Relaxed structures: amorphous SiO2/HfO2 with an oxide layer of 75% Sn and 25% Dy

Each slab has the added oxide between SiO2 below and HfO2 above. Learned potentials melted, quenched and relaxed it. DFT then relaxed only its middle, for up to 12 steps.

A slab (Dy2Hf24O111Si24Sn6), relaxed in r2SCAN:
167
Lattice="10.5 0 0 0 10.5 0 0 0 30" pbc="T T F"
O 8.393 4.509 5.473
O 8.244 7.063 5.463
O 7.973 9.884 5.548
O 0.347 5.81 5.685
O 7.394 2.097 5.816
O 5.726 4.216 5.948
O 3.001 4.612 5.977
Si 9.213 5.822 6
O 9.852 1.128 6.152
Si 8.248 0.815 6.324
Si 7.237 3.66 6.252
Si 8.273 8.459 6.305
O 0.649 3.451 6.395
Si 1.443 4.853 6.488
O 4.195 2.248 6.585
Si 4.308 3.884 6.672
O 9.821 8.393 6.742
Si 0.405 1.994 7.032
O 1.873 1.411 7.282
O 9.158 5.789 7.627
O 1.326 9.439 7.552
Si 3.43 1.327 7.672
O 7.431 8.527 7.72
O 3.8 10.243 7.777
O 7.784 0.582 7.878
O 7.485 3.846 7.865
O 1.698 5.361 8.018
Si 0.031 8.687 8.144
O 4.382 4.26 8.276
O 3.086 7.684 8.339
O 10.147 2.132 8.427
Si 2.68 9.255 8.399
Si 8.338 4.94 8.723
Si 7.905 9.722 8.759
Si 1.965 6.646 8.958
O 0.535 7.417 9.015
O 3.798 1.893 9.144
O 9.495 9.501 9.088
O 7.339 5.895 9.556
Si 4.283 3.337 9.664
O 9.308 4.23 9.787
Si 9.903 2.735 9.864
O 2.402 9.813 9.9
O 7.001 9.676 10.088
O 2.557 6.248 10.396
O 8.839 1.706 10.491
O 5.691 3.277 10.474
O 0.78 2.846 10.672
O 3.194 3.697 10.826
O 5.186 6.701 10.859
Si 6.766 6.291 11.016
Si 3.68 6.817 11.441
O 7.628 7.574 11.542
Si 2.653 9.78 11.49
Si 7.264 9.165 11.628
Si 1.904 3.307 11.714
O 3.205 8.305 11.819
Si 8.528 1.344 12.026
Si 6.223 3.504 12.008
O 6.895 4.996 12.008
O 3.742 0.289 12.136
O 1.21 10.151 12.188
O 8.356 10.249 12.185
O 7.324 2.357 12.454
O 6.042 9.238 12.634
O 1.455 4.546 12.664
O 9.935 1.739 12.778
O 1.975 2.11 12.845
O 3.623 5.989 12.819
O 4.977 3.406 13.027
Si 0.865 0.931 13.106
Si 2.357 5.467 13.666
Sn 4.715 10.11 13.722
O 1.452 6.659 14.249
O 0.64 0.647 14.666
O 3.923 8.739 14.75
O 9.49 8.266 14.798
O 8.521 0.983 14.903
O 5.322 1.147 14.868
Sn 4.621 3.143 14.927
O 2.979 4.565 14.913
Dy 9.848 2.762 15
O 9.21 4.847 14.973
Sn 10.189 6.55 15.347
O 6.365 3.421 15.802
Hf 9.731 9.975 15.755
O 6.518 6.346 16.061
Sn 7.039 1.337 16.245
Dy 2.757 7.827 16.327
O 7.413 9.74 16.29
O 1.066 9.114 16.548
O 3.755 2.865 16.69
O 0.65 3.103 16.67
Hf 7.801 4.843 16.724
O 1.16 6.071 16.717
O 8.514 2.719 16.767
Sn 6.391 8.124 16.819
Hf 2.193 4.268 17.07
O 9.041 6.499 17.052
O 4.55 8.668 17.354
O 9.77 0.348 17.582
O 6.059 1.457 18.023
O 3.821 5.044 18.163
O 1.425 1.283 18.381
Hf 10.107 2.3 18.414
Hf 4.953 3.316 18.435
O 9.302 4.349 18.429
O 6.607 4.638 18.35
Hf 1.005 9.673 18.547
O 2.596 7.588 18.642
Hf 10.387 6.167 18.707
O 10.009 8.245 18.829
O 6.564 8.257 18.787
O 1.404 4.732 18.856
Hf 4.378 8.677 19.441
O 8.335 2.308 19.529
O 2.853 10.052 19.509
O 3.451 2.775 19.578
Hf 7.842 4.254 19.948
Hf 2.87 5.854 19.883
O 8.762 6.186 19.941
Hf 8.202 8.197 19.927
Sn 6.797 1.046 20.014
Hf 2.126 1.446 20.246
O 5.981 3.042 20.26
O 4.58 6.829 20.296
O 0.461 10.436 20.324
O 0.471 2.655 20.396
O 8.16 10.164 20.403
O 1.065 6.689 20.461
O 5.355 10.156 20.554
O 6.972 7.504 21.436
O 9.339 8.37 21.677
O 8.704 4.275 21.791
O 3.609 4.834 21.946
Hf 10.034 10.364 22.02
O 3.626 1.454 22.106
O 6.24 1.452 22.055
O 8.947 1.557 22.084
O 6.137 4.899 22.065
O 3.676 8.304 22.07
O 0.855 4.927 22.289
Hf 0.185 6.923 22.272
Hf 5.116 3.18 22.442
Hf 10.284 3.125 22.549
Hf 5.223 6.714 22.472
O 0.927 1.268 22.613
O 0.948 8.871 22.819
Hf 5.023 10.393 22.784
Hf 7.798 8.135 23.143
O 5.822 8.662 23.273
Hf 7.709 4.827 23.467
O 9.101 6.56 23.479
Hf 7.577 1.514 23.62
Hf 2.403 4.929 23.591
O 8.537 10.035 23.582
Hf 2.643 8.276 23.728
Hf 2.502 1.65 23.752
O 6.47 3.266 23.95
O 3.749 3.251 23.982
O 3.828 6.542 23.991
O 6.671 6.501 23.969
O 1.373 6.685 24.033
O 8.945 3.184 24.101
O 1.272 3.26 24.154
O 3.204 10.231 24.177
O 5.96 0.571 24.359

A slab (Dy2Hf24O111Si24Sn6), relaxed in r2SCAN:
167
Lattice="10.5 0 0 0 10.5 0 0 0 29" pbc="T T F"
O 4.413 2.258 5.086
O 3.94 5.146 5.136
O 2.058 3.404 5.275
O 4.41 7.723 5.39
O 2.868 0.084 5.547
O 1.858 6.798 5.545
O 5.436 10.142 5.477
Si 3.628 3.621 5.62
O 9.622 7.086 5.594
Si 4.308 0.776 5.835
O 0.536 1.276 5.784
O 7.02 7.79 5.752
Si 3.434 6.524 5.872
Si 5.616 8.594 6.041
O 0.703 9.109 5.965
O 10.113 3.799 6.116
Si 0.883 2.815 6.204
O 7.891 5.193 6.225
Si 0.564 7.515 6.222
Si 8.194 6.815 6.346
Si 1.424 10.497 6.283
O 8.135 2.381 6.937
Si 8.693 3.921 6.889
O 3.928 3.719 7.209
O 4.317 1.161 7.426
O 3.536 6.479 7.482
O 1.507 2.741 7.72
O 5.439 8.671 7.658
O 0.491 7.145 7.818
O 1.609 0.13 7.905
O 8.406 7.182 7.926
O 6.822 0.281 7.954
Si 7.302 1.797 8.221
Si 4.563 2.6 8.163
O 6.127 2.892 8.261
O 8.848 4.271 8.45
Si 1.221 1.483 8.707
Si 6.03 9.64 8.808
O 10.119 1.401 8.85
Si 9.74 7.282 8.865
Si 3.455 6.168 9.088
O 2.505 4.873 9.465
O 9.847 8.759 9.507
O 4.067 2.822 9.697
O 4.948 5.854 9.721
O 7.13 8.926 9.744
O 7.828 1.766 9.777
O 2.836 7.543 9.768
O 4.916 10.222 9.85
Si 8.905 4.648 10.011
O 9.695 6.091 9.994
O 1.766 2.053 10.101
Si 9.378 1.751 10.236
Si 2.667 3.445 10.276
O 7.369 4.742 10.5
O 9.655 3.316 10.724
Si 6.049 5.618 10.919
Si 9.981 9.35 11.016
O 9.761 0.481 11.185
Si 2.413 8.112 11.234
Si 7.198 8.517 11.318
O 6.631 7.032 11.388
O 1.005 8.926 11.392
Si 4.791 10.153 11.487
O 2.435 3.765 11.829
O 8.735 8.68 11.833
O 3.543 9.135 11.853
O 2.396 6.778 12.143
O 6.17 9.501 12.088
O 5.41 4.853 12.197
O 4.592 1.016 12.263
O 9.781 5.21 12.726
Dy 5.713 2.732 12.984
Sn 0.91 4.169 13.008
Si 2.46 6.744 13.777
O 0.364 2.615 14.001
O 7.475 3.749 13.996
O 6.996 6.587 14.061
O 4.301 3.811 14.256
O 1.759 5.406 14.291
Sn 5.415 5.509 14.336
Sn 8.668 5.601 14.341
O 4.006 6.923 14.284
O 1.74 8.105 14.268
Dy 3.498 9.56 14.745
O 5.84 1.951 15.138
O 2.644 1.065 15.183
O 9.633 7.108 15.168
O 10.346 10.092 15.69
Hf 0.761 2.013 15.821
Sn 4.001 2.475 15.831
Sn 7.505 3.025 15.924
Hf 0.464 8.266 15.929
O 5.202 9.78 15.879
O 2.245 3.435 16.136
O 8.939 4.559 16.06
O 6.124 4.814 16.147
O 9.186 1.816 16.318
O 2.381 8.972 16.563
Hf 9.342 0.011 17.488
O 3.997 1.117 17.606
O 6.909 1.855 17.553
O 0.437 3.504 17.636
O 4.248 3.598 17.604
O 0.747 6.164 17.555
O 7.654 9.596 17.558
Hf 5.876 10.388 17.57
O 0.961 0.921 17.694
O 3.874 6.137 17.667
Hf 2.302 4.711 17.787
O 10.385 8.744 17.961
Hf 9.48 4.853 18.079
Sn 5.64 5.028 18.111
O 7.535 4.353 18.228
Hf 2.601 10.113 18.157
O 4.534 9.165 18.543
Hf 0.573 2.211 19.293
Hf 4.132 2.288 19.338
O 2.34 3.427 19.328
Hf 0.599 7.36 19.272
Hf 3.934 7.408 19.307
O 9.351 0.882 19.435
Hf 7.444 2.57 19.394
O 2.21 8.646 19.454
O 9.377 3.41 19.551
O 9.514 6.165 19.634
O 5.644 6.324 19.634
O 5.819 0.975 19.693
O 5.677 3.58 19.682
O 2.263 6.101 19.703
O 2.382 0.931 19.794
O 0.555 2.069 21.394
O 4.057 2.067 21.391
O 7.557 2.067 21.392
O 0.556 7.32 21.401
O 4.055 7.318 21.396
O 7.561 7.317 21.399
O 0.558 4.794 21.593
O 4.057 4.793 21.592
O 7.56 4.792 21.591
O 0.558 10.042 21.591
O 4.059 10.041 21.588
O 7.562 10.04 21.591
Hf 2.308 0.656 21.876
Hf 5.811 0.655 21.876
Hf 9.309 0.656 21.878
Hf 2.308 5.908 21.884
Hf 5.809 5.906 21.882
Hf 9.308 5.908 21.885
Hf 0.557 3.32 22.979
Hf 4.058 3.318 22.977
Hf 7.558 3.318 22.977
Hf 0.558 8.573 22.984
Hf 4.059 8.571 22.98
Hf 7.56 8.57 22.982
O 2.31 2.026 23.347
O 5.808 2.026 23.345
O 9.305 2.024 23.35
O 2.307 4.466 23.407
O 5.808 4.466 23.405
O 9.308 4.465 23.407
O 2.314 7.277 23.356
O 5.806 7.278 23.351
O 9.306 7.275 23.36
O 2.308 9.719 23.404
O 5.81 9.718 23.403
O 9.311 9.717 23.407

A slab (Dy2Hf24O111Si24Sn6), relaxed in r2SCAN:
167
Lattice="10.5 0 0 0 10.5 0 0 0 29" pbc="T T F"
O 0.461 9.756 5.005
O 0.655 1.933 5.11
O 9.621 7.134 5.2
O 3.019 0.403 5.437
O 9.746 4.379 5.504
Si 1.363 0.512 5.614
Si 9.87 8.713 5.698
O 8.379 9.39 5.688
Si 10.28 2.947 6.095
Si 9.252 5.818 6.148
O 5.738 10.232 6.117
Si 4.124 10.233 6.495
O 8.962 2.128 6.633
O 7.651 5.815 6.553
O 4.944 6.432 6.631
O 3.642 8.702 6.556
Si 7.14 9.61 6.745
O 2.16 6.698 7.094
O 1.25 0.537 7.23
O 0.056 8.493 7.151
Si 6.43 6.566 7.346
Si 3.674 7.267 7.266
O 0.745 3.134 7.41
O 6.796 8.162 7.409
O 10.139 5.967 7.504
Si 0.728 7.141 7.747
O 7.773 0.113 7.859
O 4.055 0.388 7.988
Si 8.644 1.46 8.085
Si 0.999 1.764 8.267
O 7.52 2.355 8.799
O 10.042 1.387 8.939
O 6.143 5.999 8.867
O 3.961 7.389 8.861
O 2.294 2.069 9.14
Si 3.66 1.2 9.348
O 0.833 7.348 9.338
O 4.91 2.179 9.669
Si 5.179 6.865 9.856
Si 6.508 2.255 10.058
O 8.956 8.052 10.458
O 3.164 0.245 10.575
Si 0.104 8.038 10.613
O 6.238 7.961 10.558
O 6.875 3.704 10.7
O 0.675 9.549 10.748
O 6.768 1.016 11.038
O 4.617 5.997 11.061
Si 7.659 7.527 11.277
O 9.577 4.215 11.486
Si 1.847 10.385 11.539
O 7.661 5.965 11.602
Si 7.962 4.374 11.681
O 2.52 4.699 11.758
O 0.436 7.096 11.888
Sn 0.669 5.189 12.176
O 1.239 1.073 12.43
Si 3.888 5.357 12.36
O 2.535 9.223 12.46
Dy 6.458 10.37 12.737
O 7.646 8.265 12.769
O 7.504 3.679 13.091
O 4.906 4.27 13.054
O 3.591 6.466 13.49
O 8.088 0.526 13.835
O 5.367 1.843 13.78
Si 6.059 3.409 13.77
O 4.856 9.02 13.848
Si 3.276 9.41 13.848
O 0.915 4.647 14.017
O 3.188 0.486 14.243
O 9.072 6.452 14.256
Si 7.849 7.5 14.293
Dy 0.923 1.667 14.498
O 6.498 6.729 14.64
O 10.308 10.05 14.913
Si 4.197 1.541 14.964
Sn 4.618 7.191 15.027
O 2.595 8.549 15.024
O 3.095 2.76 15.084
Si 8.691 10.294 15.117
O 9.734 3.093 15.279
O 6.434 3.516 15.339
O 8.051 8.793 15.288
Sn 10.215 5.287 15.457
O 4.428 5.427 16.097
O 0.594 7.042 16.225
Sn 1.064 9.03 16.248
O 4.839 1.114 16.343
Hf 8.042 3.003 16.331
O 8.387 0.833 16.368
O 1.483 0.563 16.489
Hf 3.09 4.098 16.588
O 1.23 4.691 16.79
O 8.782 4.912 16.909
O 4.564 7.937 16.855
O 2.017 8.255 17.962
O 7.045 2.377 18.068
O 3.355 2.796 18.092
Sn 5.02 6.431 18.06
O 6.864 7.532 18.127
O 10.139 9.887 18.07
O 10.046 2.114 18.223
Hf 1.312 6.339 18.212
O 6.395 4.988 18.276
O 6.621 10.278 18.295
Hf 4.91 0.861 18.405
O 3.223 5.449 18.378
O 3.097 0.077 18.519
Hf 8.403 0.704 18.538
Hf 1.214 0.776 18.515
Sn 8.157 6.067 18.529
O 9.922 6.996 18.483
O 1.114 4.659 19.559
Hf 6.588 8.771 19.741
Hf 10.117 3.335 19.819
Hf 6.519 3.515 19.781
Hf 3.086 3.799 19.836
O 8.466 4.504 19.76
Hf 10.108 8.581 19.777
Hf 3.033 8.887 19.751
O 4.74 7.377 19.885
O 8.429 9.762 19.982
O 4.861 9.852 19.983
O 5.026 2.027 20.064
O 1.416 2.134 20.143
O 1.219 9.895 20.072
O 8.376 1.965 20.236
O 4.844 4.542 20.241
O 1.432 7.29 20.185
O 8.245 7.258 20.278
O 10.108 8.404 21.849
O 3.102 3.153 21.853
O 6.604 3.154 21.854
O 10.105 3.151 21.856
O 3.105 8.403 21.851
O 6.608 8.404 21.85
O 3.104 0.626 22.046
O 6.607 0.628 22.048
O 10.104 0.625 22.049
O 3.105 5.876 22.049
O 6.603 5.876 22.048
O 10.102 5.876 22.05
Hf 1.354 1.74 22.337
Hf 4.855 1.74 22.335
Hf 8.356 1.741 22.339
Hf 1.354 6.99 22.334
Hf 4.854 6.991 22.335
Hf 8.352 6.99 22.336
Hf 3.104 4.403 23.438
Hf 6.602 4.403 23.438
Hf 10.103 4.404 23.44
Hf 3.104 9.654 23.436
Hf 6.605 9.654 23.436
Hf 10.104 9.651 23.437
O 1.354 3.108 23.81
O 4.854 3.107 23.808
O 8.355 3.109 23.811
O 1.354 8.358 23.805
O 4.857 8.36 23.806
O 8.355 8.359 23.807
O 1.355 0.299 23.863
O 4.854 0.3 23.86
O 8.354 0.3 23.865
O 1.354 5.549 23.861
O 4.854 5.55 23.862
O 8.351 5.549 23.864

A slab (Dy2Hf24O111Si24Sn6), relaxed in r2SCAN:
167
Lattice="10.5 0 0 0 10.5 0 0 0 30" pbc="T T F"
O 3.448 8.718 5.483
O 0.634 7.739 5.638
O 6.03 9.548 5.612
O 8.596 8.468 5.971
O 4.009 0.845 6.079
O 7.993 0.663 6.244
Si 2.166 7.961 6.209
Si 4.506 9.771 6.194
O 9.42 3.087 6.363
O 2.666 6.396 6.435
Si 7.485 9.611 6.385
O 3.148 3.468 6.546
O 9.349 5.873 6.454
Si 9.773 7.464 6.527
O 10.472 0.589 6.629
Si 9.185 1.55 6.922
Si 3.411 1.947 7.142
Si 2.521 4.906 7.143
Si 9.834 4.478 7.168
O 0.948 4.583 7.317
O 1.863 9.152 7.323
Si 1.078 0.036 7.684
O 2.069 1.305 7.8
O 4.611 9.432 7.792
O 7.209 9.273 7.948
O 10.144 7.732 8.104
O 4.399 2.02 8.439
O 8.902 1.745 8.522
O 3.348 5.159 8.5
O 9.188 4.302 8.656
Si 5.838 8.989 8.746
O 6.657 3.368 8.77
O 0.243 10.16 9.024
O 5.655 7.423 9.135
Si 8.232 3.114 9.207
Si 5.287 2.836 9.497
Si 10.349 8.619 9.505
Si 3.295 5.019 10.106
O 6.014 9.835 10.077
O 0.764 7.524 10.33
O 4.234 3.716 10.356
O 1.724 5.072 10.535
O 5.909 1.849 10.613
Si 5.673 6.727 10.643
O 9.265 9.066 10.656
O 8.285 3.358 10.816
O 6.879 5.628 10.781
O 4.152 6.183 10.81
Si 5.402 0.418 11.029
Si 0.596 6.11 11.137
O 9.537 5.633 11.154
O 3.798 0.242 11.313
Si 8.144 4.854 11.487
O 5.805 7.773 11.84
Si 9.357 9.478 12.237
O 5.786 0.154 12.625
O 9.104 0.582 12.584
O 0.943 6.246 12.705
Si 4.061 0.146 12.936
O 0.316 9.168 12.918
O 8.29 8.552 13.015
O 7.846 4.671 13.092
O 2.733 4.397 13.326
Sn 6.37 8.649 13.432
O 5.547 3.445 13.547
O 4.078 9.165 13.585
O 3.372 1.316 13.716
Si 1.778 5.554 13.877
Si 9.281 1.454 13.964
O 0.02 2.544 13.96
Si 7.035 3.651 14.102
O 7.908 2.284 14.233
Sn 3.799 3.137 14.46
O 2.354 6.814 14.741
Sn 0.243 9.235 14.88
O 6.708 9.669 14.986
O 0.804 4.898 15.095
O 5.43 7.138 15.056
O 9.678 0.39 15.184
Si 0.543 3.24 15.361
Hf 3.676 8.274 15.36
O 2.063 9.624 15.615
O 6.814 4.217 15.707
O 2.078 2.735 15.764
O 10.415 7.582 15.782
O 3.764 4.74 15.884
O 4.607 2.062 15.996
O 10.005 3.001 16.514
Sn 5.487 5.689 16.468
Hf 1.318 6.504 16.715
O 4.612 9.438 16.706
Hf 6.87 9.835 16.892
O 7.456 1.222 17.009
Dy 3.011 0.563 17.142
O 3.162 7.317 17.146
Sn 6.091 2.625 17.256
O 8.592 9.011 17.314
Hf 3.049 3.676 17.652
O 5.14 4.307 17.907
Dy 9.718 1.424 17.984
O 1.654 5.026 18.009
O 5.959 6.857 18.12
O 1.681 2.155 18.29
O 4.417 1.927 18.383
O 0.41 7.183 18.44
O 0.568 10.164 18.609
Hf 4.368 8.216 18.701
O 5.963 9.65 18.703
Hf 9.644 8.741 18.962
O 3.174 9.778 18.956
O 6.848 2.742 19.158
O 8.599 0.07 19.57
O 9.721 2.862 19.588
O 3.127 3.894 19.753
O 3.228 7.039 19.843
O 8.29 5.255 19.942
Hf 1.435 6.458 20.112
O 8.105 8.056 20.131
Hf 4.698 2.672 20.21
Hf 1.364 2.871 20.234
Sn 6.77 6.456 20.218
Hf 1.812 10.233 20.349
Hf 6.974 9.891 20.365
Hf 8.076 3.428 20.475
O 3.01 1.444 20.63
O 5.602 8.084 20.715
O 0.649 8.311 20.735
O 5.802 4.607 20.832
O 0.664 4.721 20.84
O 0.485 1.123 20.895
O 5.82 1.075 20.9
O 1.769 2.937 22.458
O 7.019 2.927 22.459
O 1.771 6.425 22.453
O 7.02 6.429 22.456
O 1.771 9.928 22.457
O 7.021 9.923 22.458
O 9.742 2.932 22.649
O 4.495 6.426 22.649
O 9.745 6.429 22.646
O 4.495 9.926 22.649
O 4.493 2.926 22.652
O 9.746 9.932 22.652
Hf 0.359 1.182 22.942
Hf 5.61 1.176 22.943
Hf 0.362 4.68 22.939
Hf 5.61 4.678 22.942
Hf 0.362 8.178 22.937
Hf 5.613 8.176 22.942
Hf 3.025 2.928 24.041
Hf 8.275 2.929 24.042
Hf 3.026 6.426 24.038
Hf 8.278 6.427 24.039
Hf 3.026 9.925 24.04
Hf 8.276 9.927 24.041
O 1.732 1.184 24.411
O 6.982 1.177 24.412
O 1.734 4.684 24.415
O 6.985 4.681 24.412
O 1.734 8.177 24.409
O 6.985 8.178 24.416
O 4.173 1.175 24.465
O 9.423 1.18 24.467
O 4.175 4.677 24.466
O 9.426 4.679 24.465
O 4.175 8.176 24.466
O 9.427 8.177 24.462

A slab (Dy2Hf24O111Si24Sn6), relaxed in r2SCAN:
167
Lattice="10.5 0 0 0 10.5 0 0 0 29" pbc="T T F"
O 0.962 0.732 5.136
O 6.463 9.793 5.082
O 8.982 10.395 5.143
O 8.366 7.775 5.32
O 3.79 0.089 5.364
O 9.45 2.54 5.384
O 7.145 3.904 5.463
Si 9.97 1.032 5.743
O 9.337 5.275 5.693
Si 7.912 9.303 5.661
O 4.889 5.607 5.766
O 4.597 8.189 5.811
Si 5.062 9.721 5.92
Si 2.286 0.317 6
O 4.737 3.018 6.006
Si 8.681 3.822 6.031
Si 5.747 4.28 6.198
Si 9.066 6.73 6.375
Si 4.341 6.861 6.671
O 0.046 7.358 6.705
O 1.889 9.407 6.712
O 2.49 1.681 6.873
O 2.732 6.909 7.017
Si 3.699 2.698 7.196
Si 1.471 7.931 7.269
O 7.829 9.237 7.295
O 9.979 0.842 7.359
O 5.452 10.163 7.459
O 8.011 6.479 7.635
O 8.748 3.639 7.651
O 3.157 4.156 7.736
O 6.177 4.528 7.749
O 5.326 6.929 7.981
Si 6.807 9.943 8.35
O 4.516 2.015 8.415
O 0.675 4.201 8.375
Si 6.609 5.971 8.355
O 7.71 0.763 8.757
Si 9.34 0.789 8.844
Si 9.719 3.695 8.932
O 1.214 8.163 8.854
Si 2.15 4.043 9.007
O 9.758 2.189 9.572
O 9.862 9.956 9.647
O 2.433 2.576 9.738
O 6.425 9.366 9.779
Si 3.916 1.832 9.912
O 6.705 6.259 9.94
O 9.149 4.756 10.017
O 2.327 5.295 9.997
Si 0.22 8.612 10.045
O 4.131 0.241 10.306
O 9.753 7.346 10.421
O 4.616 8.006 10.703
Si 5.147 9.551 10.801
Si 5.548 6.691 11.027
O 4.654 2.692 11.06
Si 9.564 5.878 11.122
O 4.74 5.332 11.229
O 1.124 8.968 11.34
Si 2.013 5.427 11.591
O 0.427 5.353 11.805
Si 4.327 3.971 12.023
O 2.538 6.837 12.153
O 5.935 10.029 12.205
O 2.732 4.17 12.301
O 8.529 5.935 12.368
O 6.266 7.18 12.385
Si 2.12 8.364 12.479
O 3.36 9.293 12.795
O 8.522 8.454 13.003
Sn 7.759 10.294 12.978
Si 7.659 7.03 13.175
O 9.626 0.387 13.255
O 5.122 3.865 13.369
O 1.156 8.201 13.844
Dy 4.668 9.833 14.438
O 6.867 0.713 14.467
O 4.137 1.336 14.536
Sn 10.245 9.435 14.469
Sn 5.641 2.542 14.719
O 7.264 6.913 14.711
O 7.087 3.875 14.93
O 8.588 9.369 15.551
O 3.639 8.535 15.768
Sn 1.973 7.709 16.092
O 1.229 5.937 16.196
O 0.624 9.216 16.227
O 8.89 2.129 16.488
Sn 8.142 4.005 16.54
O 8.984 5.82 16.515
Sn 7.88 7.589 16.478
Hf 7.626 0.516 16.589
O 6.024 1.911 16.601
O 6.36 9.188 16.59
O 1.437 3.886 18.033
Hf 0.383 5.572 18.009
O 6.766 4.093 18.088
O 6.741 7.048 18.066
O 1.444 7.618 18.127
O 9.198 7.812 18.099
O 9.143 0.178 18.152
O 1.37 0.333 18.251
O 4.186 0.391 18.34
Dy 0.109 2.123 18.33
O 9.376 4.051 18.27
O 6.656 0.455 18.395
O 4.223 3.934 18.363
O 4.213 7.357 18.384
Hf 5.361 9.16 18.485
Hf 5.375 2.17 18.596
Hf 0.195 9.245 18.588
Hf 5.367 5.629 18.764
O 1.595 5.706 19.746
Hf 2.721 0.434 19.81
Hf 2.667 3.893 19.754
Hf 2.741 7.446 19.845
Hf 8.062 7.357 19.817
Hf 8.026 0.408 19.883
Hf 8.066 3.978 19.859
O 6.831 9.029 19.882
O 1.624 2.19 20.003
O 6.838 2.295 19.986
O 1.572 9.147 20.123
O 9.328 2.121 20.208
O 6.793 5.647 20.175
O 9.356 5.75 20.207
O 4.115 2.153 20.262
O 4.074 5.663 20.326
O 4.112 9.156 20.254
O 9.379 9.195 20.285
O 2.958 0.425 21.949
O 8.211 0.43 21.935
O 8.212 3.926 21.935
O 2.962 7.412 21.949
O 8.214 7.424 21.933
O 2.959 3.914 21.956
O 0.236 0.426 22.145
O 5.482 0.426 22.133
O 0.237 3.924 22.148
O 5.484 3.924 22.138
O 0.24 7.427 22.14
O 5.485 7.423 22.129
Hf 4.364 2.174 22.435
Hf 9.621 2.176 22.427
Hf 4.367 5.672 22.434
Hf 9.622 5.676 22.423
Hf 4.369 9.173 22.426
Hf 9.624 9.176 22.424
Hf 1.704 0.422 23.536
Hf 6.952 0.427 23.518
Hf 1.702 3.921 23.54
Hf 6.956 3.927 23.52
Hf 1.704 7.422 23.534
Hf 6.955 7.426 23.515
O 2.995 2.167 23.913
O 8.243 2.18 23.892
O 2.994 5.671 23.908
O 8.244 5.68 23.887
O 2.996 9.168 23.897
O 5.804 9.176 23.948
O 8.243 9.177 23.885
O 0.552 2.174 23.964
O 5.804 2.176 23.954
O 0.551 5.677 23.96
O 5.804 5.679 23.954
O 0.553 9.174 23.961
